Relaxed structures from a DFT study of an O vacancy near the interface of SiO2 on Si0.75Ge0.25(001) strained to Si

They can include metastable forms and reference structures, such as a clean host or a free molecule. Learned potentials proposed many of the starting structures, and made any amorphous part.

A periodic cell (Ge20H6O68Si113, charge +2), relaxed in r2SCAN:
207
Lattice="10.8886 0 0 0 10.8886 0 0.5327 0.1803 30.2467" pbc="T T T"
O 8.363 2.583 0.193
O 2.85 8.118 0.181
Si 1.33 1.114 0.676
Si 7.246 1.495 0.743
Si 9.472 3.676 0.744
Si 4.39 4.116 0.668
Si 1.7 7.028 0.657
Si 3.979 9.226 0.654
Si 9.14 8.983 0.839
Si 7.513 7.254 1.023
Si 2.834 5.376 1.921
Si 5.687 2.721 2.036
Si 8.352 5.334 2
Si 0.129 8.141 2.001
Si 5.6 8.115 2.016
Si 2.87 10.838 1.991
Si 0.106 2.538 2.085
Si 8.271 10.781 2.098
Si 4.205 1.38 3.322
Si 1.481 4.02 3.314
Si 4.194 6.734 3.326
Si 6.98 4.071 3.433
Si 9.651 6.777 3.355
Si 1.475 9.517 3.372
Si 9.624 1.252 3.458
Si 6.843 9.529 3.453
Si 2.859 2.729 4.719
Si 2.864 8.144 4.694
Si 8.279 8.157 4.737
Si 8.325 2.692 4.785
Ge 0.117 5.356 4.761
Ge 5.545 5.407 4.777
Ge 0.113 10.808 4.832
Ge 5.491 10.898 4.806
Ge 1.511 6.792 6.13
Ge 1.513 1.363 6.155
Ge 6.938 1.373 6.19
Si 4.185 4.04 6.163
Si 9.65 4.02 6.183
Ge 6.946 6.805 6.171
Si 4.152 9.479 6.16
Si 9.615 9.451 6.19
Si 8.305 5.397 7.541
Si 11.008 8.13 7.542
Si 5.543 8.172 7.543
Si 2.842 10.847 7.547
Si 5.559 2.731 7.561
Si 11.021 2.697 7.571
Si 2.861 5.405 7.55
Si 8.294 10.847 7.561
Si 4.179 1.367 8.874
Si 9.625 1.355 8.919
Si 1.503 4.051 8.906
Si 6.941 4.07 8.914
Si 4.188 6.816 8.908
Si 9.646 6.776 8.886
Si 1.471 9.499 8.899
Si 6.908 9.516 8.908
Si 8.292 8.148 10.233
Si 2.883 2.724 10.286
Si 8.294 2.734 10.307
Ge 5.564 5.431 10.3
Ge 11.001 5.395 10.286
Si 2.846 8.188 10.29
Ge 10.993 10.849 10.307
Ge 5.52 10.901 10.282
Ge 1.525 1.367 11.688
Ge 6.879 1.415 11.71
Si 4.211 4.067 11.701
Si 9.649 4.058 11.713
Ge 1.507 6.786 11.682
Ge 6.968 6.828 11.706
Si 9.586 9.469 11.651
Si 4.158 9.563 11.69
Si 10.935 8.104 13.015
Si 5.557 8.242 13.01
Si 8.219 10.828 12.992
Si 11.037 2.718 13.065
Si 2.904 5.43 13.082
Si 8.331 5.43 13.108
Si 2.855 10.903 13.148
Si 5.532 2.786 13.173
Si 9.594 1.296 14.258
Si 1.411 9.435 14.322
Si 1.546 4.063 14.424
Si 4.259 6.895 14.372
Si 6.876 9.546 14.437
Si 6.971 4.14 14.513
Si 9.644 6.807 14.503
Si 4.175 1.431 14.566
Si 10.892 10.763 15.594
Si 8.374 2.665 15.716
Si 2.808 8.174 15.707
Ge 11.088 5.426 15.832
Ge 5.762 5.754 15.838
Si 8.283 8.245 15.8
Ge 5.581 10.943 15.915
Si 3.018 2.98 15.962
O 1.071 0.911 16.285
Si 10.076 3.633 16.996
Si 4.203 4.618 17.086
Si 1.819 6.594 17.13
Si 3.951 9.644 17.092
Si 9.421 9.779 17.116
Si 7.299 1.186 17.175
Si 0.804 2.014 17.445
O 2.315 2.627 17.462
Ge 6.934 7.212 17.466
O 3.025 5.619 17.658
O 8.364 10.922 17.666
H 3.017 10.565 17.797
O 5.025 3.995 18.343
H 9.652 3.99 18.361
O 1.119 7.253 18.442
O 10 9.002 18.443
O 6.82 2.043 18.482
Si 5.357 8.608 18.589
O 11.173 1.2 18.75
Si 6.34 3.46 19.103
O 7.563 4.531 19.122
O 9.602 6.445 19.165
Si 10.643 7.698 19.173
Si 8.012 6.088 19.329
O 5.976 9.888 19.442
O 4.769 7.575 19.731
Si 10.936 1.222 20.342
O 5.879 3.23 20.62
O 11.047 8.135 20.68
O 9.358 1.16 20.769
O 0.701 2.589 20.871
O 7.711 6.46 20.896
Si 5.671 10.446 20.936
O 0.744 10.773 20.95
O 4.755 0.878 20.996
O 3.293 2.987 21.283
Si 4.535 7.745 21.326
Si 4.78 2.42 21.469
O 1.592 4.963 21.588
Si 11.007 9.442 21.627
O 7.084 10.815 21.617
O 3.022 7.283 21.655
O 4.851 9.286 21.727
Si 1.794 3.347 21.769
Si 8.629 0.227 21.884
O 9.445 9.726 21.983
O 5.511 6.814 22.206
Si 7.023 6.289 22.351
Si 2.354 6.071 22.48
O 6.996 4.748 22.856
O 5.315 2.607 22.997
O 0.932 9.173 22.996
O 8.722 0.962 23.333
O 1.505 2.851 23.289
O 3.517 5.245 23.262
O 7.756 7.181 23.493
O 1.409 6.667 23.643
Si 6.248 3.666 23.793
H 2.007 3.28 23.989
Si 0.776 8.057 24.148
O 10.123 7.779 24.434
O 7.359 2.833 24.625
Si 7.976 1.364 24.68
Si 3.922 5.162 24.808
Si 8.591 7.583 24.804
O 5.338 4.415 24.903
O 6.872 0.289 25.169
O 2.721 4.261 25.476
O 4.045 6.613 25.486
O 1.478 8.573 25.503
O 8.123 8.98 25.504
O 9.219 1.507 25.806
O 5.565 8.779 25.852
O 8.466 6.441 25.954
Si 6.83 9.787 26.028
H 2.652 10.635 26.338
O 0.697 2.757 26.396
Si 4.663 7.631 26.577
Si 10.484 1.683 26.678
Si 2.199 9.293 26.745
Si 2.022 3.702 26.804
O 3.425 8.389 27.284
O 3.062 2.758 27.572
Si 8.638 6.545 27.567
O 6.868 10.266 27.578
O 5.389 4.078 27.704
O 1.483 4.918 27.669
O 5.494 6.767 27.671
O 10.624 0.74 27.904
O 10.185 6.324 27.992
O 1.155 9.461 27.979
O 5.19 1.399 28.062
H 8.22 7.86 28.059
O 7.672 5.389 28.199
Si 4.514 2.842 28.298
Si 6.06 5.41 28.364
Si 6.093 0.22 28.724
Si 0.51 5.606 28.765
Si 11.119 10.385 28.897
O 9.861 9.568 29.47
O 1.425 6.64 29.59
O 5.148 10.093 29.557
O 7.188 0.939 29.658
O 10.79 4.419 29.671
H 2.343 2.116 29.811
O 4.295 3.186 29.866
O 5.713 5.389 29.954
O 0.947 11.026 30.169

A periodic cell (Ge20H6O68Si113), relaxed in r2SCAN:
207
Lattice="10.8886 0 0 0 10.8886 0 0.5327 0.1803 30.2467" pbc="T T T"
O 2.8 8.204 0.137
O 8.329 2.72 0.231
Si 4.415 4.086 0.573
Si 1.635 7.117 0.587
Si 3.926 9.321 0.616
Si 1.289 1.337 0.717
Si 7.244 1.578 0.744
Si 7.469 7.397 0.701
Si 9.159 9.147 0.684
Si 9.45 3.777 0.838
Si 2.815 5.405 1.79
Si 8.329 5.547 1.934
Si 5.587 8.201 1.906
Si 2.822 0.054 1.954
Si 5.681 2.78 2.037
Si 0.09 8.236 1.95
Si 8.289 10.857 2.068
Si 10.922 2.612 2.202
Si 4.202 6.77 3.219
Si 4.215 1.412 3.31
Si 1.507 4.085 3.299
Si 1.468 9.573 3.332
Si 7.002 4.169 3.37
Si 9.698 6.828 3.354
Si 6.852 9.552 3.38
Si 9.597 1.274 3.52
Si 2.872 8.175 4.625
Si 2.876 2.77 4.696
Ge 0.143 5.429 4.737
Ge 5.531 5.455 4.721
Si 8.293 8.197 4.696
Si 8.302 2.768 4.765
Ge 0.121 10.828 4.838
Ge 5.51 10.915 4.767
Ge 1.517 1.408 6.139
Si 4.191 4.087 6.142
Ge 1.537 6.847 6.114
Ge 6.939 6.848 6.129
Si 4.153 9.505 6.119
Ge 6.925 1.418 6.162
Si 9.662 4.072 6.158
Si 9.606 9.482 6.183
Si 11.012 2.739 7.546
Si 5.543 2.764 7.54
Si 8.3 5.438 7.506
Si 2.868 5.456 7.527
Si 5.54 8.203 7.516
Si 11.003 8.16 7.522
Si 2.843 10.88 7.516
Si 8.289 10.896 7.536
Si 4.181 1.387 8.863
Si 9.635 1.38 8.907
Si 1.511 4.08 8.885
Si 6.947 4.091 8.889
Si 4.202 6.839 8.901
Si 9.648 6.798 8.873
Si 1.475 9.523 8.879
Si 6.913 9.544 8.886
Si 8.293 8.171 10.214
Si 2.877 2.747 10.264
Si 8.295 2.754 10.287
Ge 5.569 5.446 10.284
Ge 11 5.412 10.267
Si 2.846 8.208 10.269
Ge 5.521 10.918 10.265
Ge 10.992 10.869 10.289
Si 9.594 9.481 11.644
Ge 1.529 1.38 11.677
Ge 6.887 1.423 11.702
Si 4.214 4.076 11.691
Si 9.651 4.071 11.701
Ge 1.509 6.801 11.672
Ge 6.972 6.84 11.693
Si 4.16 9.575 11.68
Si 11.034 2.727 13.048
Si 10.935 8.114 13.012
Si 5.55 8.244 12.997
Si 8.221 10.83 12.988
Si 2.906 5.44 13.07
Si 8.33 5.439 13.095
Si 2.854 10.913 13.135
Si 5.53 2.789 13.163
Si 9.604 1.295 14.254
Si 1.418 9.441 14.325
Si 1.548 4.065 14.413
Si 4.26 6.898 14.377
Si 6.874 9.533 14.431
Si 6.97 4.144 14.504
Si 9.642 6.806 14.501
Si 4.176 1.427 14.567
Si 10.89 10.757 15.596
Si 8.368 2.659 15.702
Si 2.804 8.171 15.717
Ge 11.085 5.419 15.825
Ge 5.76 5.749 15.847
Si 8.263 8.22 15.808
Ge 5.574 10.923 15.91
Si 3.01 2.978 15.955
O 1.058 0.885 16.331
Si 10.067 3.623 16.989
Si 4.196 4.611 17.085
Si 1.805 6.586 17.136
Si 3.963 9.619 17.119
Si 9.408 9.758 17.1
Si 7.294 1.169 17.153
Si 0.796 2.009 17.47
O 2.303 2.632 17.458
Ge 6.934 7.184 17.511
O 3.019 5.615 17.659
O 8.363 10.912 17.653
H 3.032 10.549 17.816
O 5.012 3.987 18.348
H 9.626 3.999 18.344
O 9.984 8.974 18.424
O 6.797 2.018 18.456
O 1.096 7.225 18.457
Si 5.357 8.582 18.641
O 11.191 1.224 18.799
Si 6.308 3.414 19.114
O 7.537 4.48 19.167
O 9.583 6.427 19.207
Si 10.621 7.685 19.186
Si 8.002 6.032 19.397
O 5.96 9.869 19.493
O 4.785 7.545 19.79
Si 10.885 1.256 20.384
O 5.815 3.116 20.607
O 9.294 1.197 20.743
O 11.019 8.159 20.681
O 0.612 2.636 20.925
O 4.612 0.802 21.004
O 7.74 6.332 20.986
Si 5.628 10.438 20.982
O 0.659 10.799 21.02
O 3.205 2.986 21.175
Si 4.659 2.363 21.44
Si 4.576 7.688 21.396
O 1.57 5 21.627
Si 10.887 9.452 21.646
O 7.001 10.959 21.64
O 3.045 7.287 21.728
Si 1.754 3.378 21.784
O 4.929 9.222 21.804
Si 8.569 0.282 21.883
O 9.302 9.726 21.877
O 5.533 6.701 22.238
Si 7.019 6.099 22.426
Si 2.325 6.095 22.549
O 6.964 4.527 22.844
O 5.104 2.571 22.983
O 0.711 9.166 23.058
O 8.769 0.983 23.323
O 1.54 2.854 23.295
O 3.463 5.253 23.335
O 7.739 6.906 23.633
O 1.353 6.711 23.672
Si 6.144 3.502 23.807
H 1.996 3.276 24.031
Si 0.655 8.055 24.229
O 10.037 7.673 24.586
O 7.089 2.506 24.65
Si 8.079 1.234 24.759
O 5.335 4.404 24.882
Si 3.914 5.157 24.874
Si 8.599 7.11 24.993
O 7.301 10.754 25.2
O 4.034 6.62 25.533
O 1.379 8.622 25.54
O 2.75 4.256 25.562
O 8.741 5.659 25.734
O 9.236 1.669 25.802
O 7.954 8.255 25.963
O 5.466 8.841 25.965
H 2.899 10.584 26.058
Si 6.939 9.506 26.185
O 0.656 2.946 26.448
Si 4.571 7.663 26.652
Si 2.177 9.464 26.669
Si 10.039 2.502 26.94
Si 2.049 3.641 26.879
Si 9.036 4.908 27.164
O 3.279 8.413 27.307
O 3.082 2.582 27.538
O 5.253 4.108 27.589
O 5.485 6.774 27.682
O 1.105 10.083 27.729
O 6.965 10.146 27.684
O 5.357 1.401 27.907
O 1.804 4.84 27.931
O 10.226 5.824 27.852
O 7.646 5.108 28.005
O 10.324 1.345 28.089
Si 4.55 2.773 28.198
Si 6.064 5.36 28.256
Si 6.157 0.225 28.702
Si 11.023 10.903 28.745
Si 0.618 5.509 28.802
O 9.935 9.858 29.37
O 1.283 6.793 29.527
H 7.715 7.296 29.518
O 5.1 10.202 29.525
O 7.199 0.98 29.675
O 4.453 3.068 29.792
O 10.965 4.42 29.861
O 5.79 5.32 29.864
O 0.986 0.456 30.041
H 2.366 2.53 30.056

A periodic cell (Ge20H6O68Si113, charge +2), relaxed in r2SCAN:
207
Lattice="10.8886 0 0 0 10.8886 0 0.5327 0.1803 30.2467" pbc="T T T"
O 2.798 8.21 0.142
O 8.338 2.719 0.24
Si 4.416 4.086 0.538
Si 1.63 7.121 0.558
Si 9.149 9.145 0.647
Si 3.93 9.327 0.591
Si 1.281 1.328 0.681
Si 7.247 1.578 0.718
Si 7.461 7.386 0.673
Si 9.463 3.78 0.819
Si 2.821 5.409 1.783
Si 2.82 0.059 1.94
Si 8.325 5.548 1.927
Si 0.08 8.243 1.938
Si 5.59 8.2 1.895
Si 5.675 2.78 2.024
Si 8.294 10.853 2.06
Si 0.053 2.617 2.189
Si 4.202 6.776 3.197
Si 4.215 1.413 3.289
Si 1.513 4.091 3.283
Si 6.998 4.168 3.346
Si 9.696 6.831 3.336
Si 1.467 9.576 3.304
Si 6.854 9.552 3.362
Si 9.602 1.283 3.489
Si 2.871 8.178 4.627
Si 2.877 2.772 4.697
Ge 0.145 5.434 4.731
Ge 5.533 5.465 4.717
Si 8.294 8.198 4.7
Ge 5.512 0.031 4.76
Si 8.3 2.772 4.764
Ge 0.122 10.83 4.831
Ge 1.516 1.407 6.126
Ge 6.925 1.416 6.149
Si 4.197 4.093 6.125
Si 9.667 4.078 6.143
Ge 1.536 6.845 6.104
Ge 6.939 6.849 6.121
Si 4.159 9.511 6.105
Si 9.611 9.488 6.171
Si 5.548 2.77 7.546
Si 8.306 5.44 7.516
Si 2.872 5.457 7.535
Si 5.539 8.206 7.524
Si 11.009 8.164 7.532
Si 2.848 10.881 7.524
Si 8.29 10.899 7.545
Si 11.012 2.742 7.553
Si 4.183 1.394 8.857
Si 9.637 1.384 8.905
Si 1.516 4.081 8.881
Si 6.951 4.094 8.887
Si 4.203 6.841 8.898
Si 9.651 6.802 8.871
Si 1.482 9.526 8.878
Si 6.915 9.545 8.884
Si 8.293 8.171 10.232
Si 2.881 2.749 10.284
Si 8.296 2.755 10.307
Ge 11.007 5.417 10.282
Ge 5.575 5.451 10.301
Si 2.849 8.208 10.291
Ge 5.524 10.923 10.279
Ge 10.997 10.874 10.304
Si 9.599 9.484 11.649
Ge 1.532 1.381 11.685
Ge 6.885 1.428 11.711
Si 4.22 4.08 11.697
Si 9.656 4.075 11.707
Ge 1.513 6.801 11.684
Ge 6.975 6.841 11.705
Si 4.165 9.579 11.686
Si 10.938 8.117 13.035
Si 5.553 8.247 13.024
Si 8.223 10.831 13.005
Si 11.038 2.728 13.074
Si 2.911 5.44 13.095
Si 8.335 5.441 13.12
Si 5.534 2.795 13.189
Si 2.858 10.915 13.157
Si 9.601 1.3 14.265
Si 1.426 9.443 14.338
Si 1.553 4.065 14.43
Si 4.262 6.898 14.395
Si 6.881 9.537 14.449
Si 6.975 4.148 14.526
Si 9.648 6.808 14.52
Si 4.179 1.429 14.58
Si 10.893 10.761 15.615
Si 8.377 2.662 15.73
Si 2.808 8.174 15.741
Si 8.269 8.224 15.835
Ge 11.091 5.419 15.853
Ge 5.768 5.759 15.874
Ge 5.579 10.927 15.931
Si 3.018 2.981 15.985
O 1.057 0.916 16.311
Si 10.074 3.628 17.018
Si 4.205 4.615 17.114
Si 3.966 9.626 17.134
Si 9.419 9.761 17.13
Si 7.298 1.173 17.181
Si 1.81 6.592 17.166
Si 0.801 2.005 17.491
O 2.309 2.629 17.474
Ge 6.944 7.187 17.535
O 3.025 5.619 17.673
O 8.367 10.912 17.663
H 3.027 10.562 17.813
O 5.025 3.989 18.363
H 9.632 4.008 18.37
O 9.994 8.974 18.442
O 6.8 2.022 18.472
O 1.101 7.232 18.476
Si 5.359 8.59 18.663
O 11.187 1.193 18.792
Si 6.317 3.417 19.142
O 7.548 4.481 19.166
O 9.59 6.429 19.21
Si 10.628 7.688 19.217
Si 8.015 6.028 19.42
O 5.957 9.883 19.493
O 4.785 7.547 19.792
Si 10.894 1.25 20.389
O 5.825 3.122 20.629
O 9.302 1.197 20.742
O 11.021 8.161 20.706
O 0.63 2.64 20.886
O 4.616 0.81 21.011
O 7.742 6.335 20.995
Si 5.631 10.446 20.994
O 0.671 10.799 21.027
O 3.215 2.999 21.178
Si 4.573 7.691 21.405
Si 4.661 2.369 21.459
O 1.567 5.007 21.614
O 7.01 10.959 21.638
O 3.041 7.293 21.724
Si 10.897 9.46 21.67
Si 1.754 3.386 21.771
O 4.933 9.224 21.804
Si 8.576 0.29 21.889
O 9.313 9.736 21.896
O 5.53 6.699 22.236
Si 7.016 6.1 22.437
Si 2.321 6.097 22.544
O 6.968 4.529 22.852
O 5.107 2.572 23.001
O 0.725 9.174 23.078
O 8.765 1.005 23.322
O 1.518 2.857 23.276
O 3.463 5.253 23.324
O 7.731 6.917 23.636
O 1.357 6.71 23.675
Si 6.147 3.508 23.82
H 1.975 3.273 24.014
Si 0.659 8.05 24.236
O 10.038 7.668 24.582
O 7.091 2.518 24.673
Si 8.075 1.24 24.758
O 5.337 4.418 24.887
Si 3.912 5.163 24.863
Si 8.6 7.113 24.988
O 7.297 10.757 25.192
O 4.022 6.623 25.532
O 2.75 4.257 25.551
O 1.37 8.607 25.562
O 8.734 5.659 25.729
O 9.233 1.652 25.813
O 7.959 8.255 25.965
O 5.467 8.842 25.955
H 2.893 10.585 26.044
Si 6.941 9.504 26.167
O 0.653 2.945 26.443
Si 4.57 7.668 26.639
Si 2.182 9.463 26.663
Si 10.037 2.502 26.93
Si 2.048 3.639 26.86
Si 9.032 4.904 27.149
O 3.289 8.424 27.315
O 3.076 2.578 27.53
O 5.25 4.11 27.587
O 5.486 6.779 27.677
O 1.124 10.089 27.744
O 6.968 10.141 27.675
O 10.22 5.82 27.85
O 5.359 1.406 27.901
O 1.809 4.834 27.925
O 7.648 5.103 28.008
O 10.33 1.357 28.102
Si 4.543 2.774 28.179
Si 6.066 5.365 28.234
Si 6.162 0.225 28.675
Si 11.019 10.903 28.729
Si 0.621 5.511 28.775
O 9.92 9.851 29.345
O 1.285 6.797 29.51
H 7.703 7.282 29.494
O 5.105 10.211 29.519
O 7.202 0.976 29.666
O 4.439 3.066 29.784
O 10.98 4.437 29.866
O 5.792 5.325 29.854
H 2.348 2.498 29.993
O 0.943 0.429 30.072

A periodic cell (Ge20H6O68Si113, charge +1, net moment 1 μB), relaxed in r2SCAN:
207
Lattice="10.8886 0 0 0 10.8886 0 0.5327 0.1803 30.2467" pbc="T T T"
O 8.318 2.636 0.235
O 2.815 8.139 0.19
Si 4.363 4.124 0.64
Si 1.664 7.048 0.636
Si 3.946 9.252 0.643
Si 1.279 1.125 0.654
Si 7.226 1.514 0.74
Si 9.434 3.727 0.761
Si 9.104 8.988 0.791
Si 7.441 7.273 0.891
Si 2.815 5.392 1.911
Si 5.656 2.732 2.028
Si 8.328 5.419 2.007
Si 0.084 8.138 2.001
Si 5.564 8.134 1.978
Si 2.836 10.864 1.98
Si 0.081 2.559 2.082
Si 8.272 10.794 2.081
Si 4.21 1.363 3.316
Si 1.49 4.008 3.308
Si 4.195 6.739 3.307
Si 1.464 9.506 3.348
Si 6.978 4.079 3.403
Si 9.693 6.74 3.391
Si 6.852 9.499 3.408
Si 9.626 1.25 3.452
Si 2.87 2.713 4.715
Si 2.861 8.141 4.689
Si 8.295 8.139 4.721
Si 8.319 2.699 4.772
Ge 0.145 5.35 4.773
Ge 5.542 5.405 4.767
Ge 0.115 10.798 4.827
Ge 5.507 10.876 4.788
Ge 1.51 1.357 6.149
Ge 1.529 6.787 6.14
Si 4.155 9.477 6.147
Ge 6.936 1.365 6.172
Si 4.186 4.04 6.155
Si 9.656 4.015 6.178
Ge 6.944 6.804 6.158
Si 9.609 9.448 6.18
Si 8.308 5.396 7.534
Si 11.004 8.126 7.538
Si 5.542 8.167 7.541
Si 2.843 10.847 7.545
Si 5.554 2.726 7.554
Si 11.012 2.692 7.57
Si 2.872 5.412 7.558
Si 8.295 10.851 7.557
Si 9.634 1.343 8.922
Si 4.184 1.361 8.873
Si 1.51 4.042 8.9
Si 6.947 4.06 8.904
Si 4.203 6.806 8.916
Si 9.649 6.769 8.885
Si 1.477 9.488 8.893
Si 6.914 9.509 8.902
Si 8.296 8.141 10.236
Si 2.885 2.72 10.287
Si 8.299 2.727 10.307
Ge 5.577 5.423 10.306
Ge 11.007 5.388 10.284
Si 2.851 8.18 10.292
Ge 10.999 10.841 10.31
Ge 5.526 10.894 10.281
Ge 1.532 1.357 11.691
Ge 6.885 1.407 11.71
Si 4.218 4.058 11.702
Si 9.655 4.052 11.712
Ge 1.512 6.776 11.685
Ge 6.976 6.819 11.711
Si 9.596 9.46 11.654
Si 4.164 9.556 11.691
Si 10.94 8.096 13.022
Si 5.56 8.233 13.015
Si 8.225 10.82 12.994
Si 11.041 2.713 13.066
Si 2.912 5.422 13.087
Si 8.339 5.424 13.115
Si 5.537 2.779 13.178
Si 2.862 10.897 13.153
Si 9.601 1.288 14.26
Si 1.421 9.427 14.328
Si 1.553 4.054 14.428
Si 4.265 6.886 14.38
Si 6.883 9.536 14.438
Si 6.976 4.135 14.518
Si 9.651 6.798 14.512
Si 4.182 1.423 14.573
Si 10.899 10.756 15.597
Si 8.381 2.658 15.719
Si 2.813 8.164 15.717
Ge 11.097 5.419 15.84
Ge 5.768 5.75 15.85
Si 8.285 8.236 15.808
Ge 5.588 10.934 15.917
Si 3.022 2.972 15.971
O 1.072 0.906 16.289
Si 10.083 3.625 17
Si 4.209 4.609 17.095
Si 1.823 6.588 17.146
Si 3.959 9.637 17.098
Si 9.427 9.771 17.117
Si 7.305 1.178 17.177
Si 0.805 2.003 17.458
O 2.316 2.617 17.467
Ge 6.939 7.209 17.481
O 3.031 5.611 17.666
O 8.371 10.915 17.662
H 3.02 10.563 17.788
O 5.033 3.984 18.347
H 9.659 3.99 18.363
O 10.009 8.993 18.436
O 6.826 2.036 18.479
O 1.122 7.245 18.456
Si 5.361 8.612 18.607
O 11.163 1.19 18.753
Si 6.351 3.453 19.109
O 7.575 4.524 19.101
O 9.606 6.448 19.18
Si 10.648 7.701 19.192
Si 8.019 6.078 19.345
O 5.977 9.899 19.439
O 4.773 7.581 19.744
Si 10.947 1.239 20.357
O 5.902 3.228 20.625
O 11.048 8.16 20.688
O 9.376 1.192 20.798
O 0.737 2.614 20.829
O 7.704 6.426 20.906
Si 5.685 10.464 20.941
O 4.759 0.889 20.985
O 0.757 10.788 20.957
O 3.313 3.017 21.251
Si 4.543 7.757 21.345
Si 4.787 2.43 21.474
O 1.605 4.988 21.581
Si 11.013 9.465 21.649
O 7.103 10.837 21.595
O 3.029 7.302 21.669
O 4.868 9.299 21.728
Si 1.814 3.371 21.756
Si 8.638 0.263 21.922
O 9.452 9.755 21.992
O 5.521 6.824 22.214
Si 7.022 6.273 22.373
Si 2.356 6.088 22.498
O 6.973 4.739 22.88
O 5.302 2.607 23
O 0.945 9.188 23.006
O 1.518 2.847 23.255
O 3.513 5.259 23.275
O 8.707 0.987 23.358
O 7.781 7.176 23.481
O 1.396 6.688 23.642
Si 6.238 3.647 23.827
H 1.941 3.285 24.002
Si 0.784 8.082 24.173
O 10.126 7.814 24.446
O 7.34 2.821 24.648
Si 8.018 1.37 24.763
Si 3.892 5.146 24.833
Si 8.596 7.582 24.81
O 5.307 4.394 24.918
O 6.865 0.281 25.166
O 2.681 4.261 25.474
O 4.043 6.603 25.498
O 1.502 8.575 25.52
O 8.097 8.958 25.513
O 5.542 8.785 25.847
O 9.185 1.5 25.884
O 8.477 6.416 25.932
Si 6.814 9.792 26.024
H 2.736 10.619 26.349
Si 10.718 1.329 26.391
O 0.671 2.741 26.389
Si 4.654 7.631 26.582
Si 1.959 3.635 26.783
Si 2.214 9.311 26.768
O 3.42 8.368 27.309
O 3.074 2.736 27.532
Si 8.658 6.522 27.545
O 6.846 10.245 27.587
O 5.388 4.091 27.702
O 1.526 4.872 27.711
O 5.508 6.778 27.67
O 10.618 0.797 27.94
O 10.204 6.291 27.962
H 8.262 7.847 28.023
O 1.187 9.49 28.008
O 5.213 1.421 28.063
O 7.677 5.392 28.201
Si 4.501 2.851 28.269
Si 6.067 5.417 28.355
Si 6.09 0.225 28.717
Si 0.526 5.582 28.747
Si 11.1 10.448 28.858
O 9.877 9.558 29.447
O 1.418 6.651 29.572
O 5.119 10.12 29.555
O 7.18 0.918 29.683
O 10.789 4.462 29.724
H 2.309 2.115 29.787
O 4.27 3.196 29.846
O 5.712 5.392 29.951
O 0.914 11.004 30.209
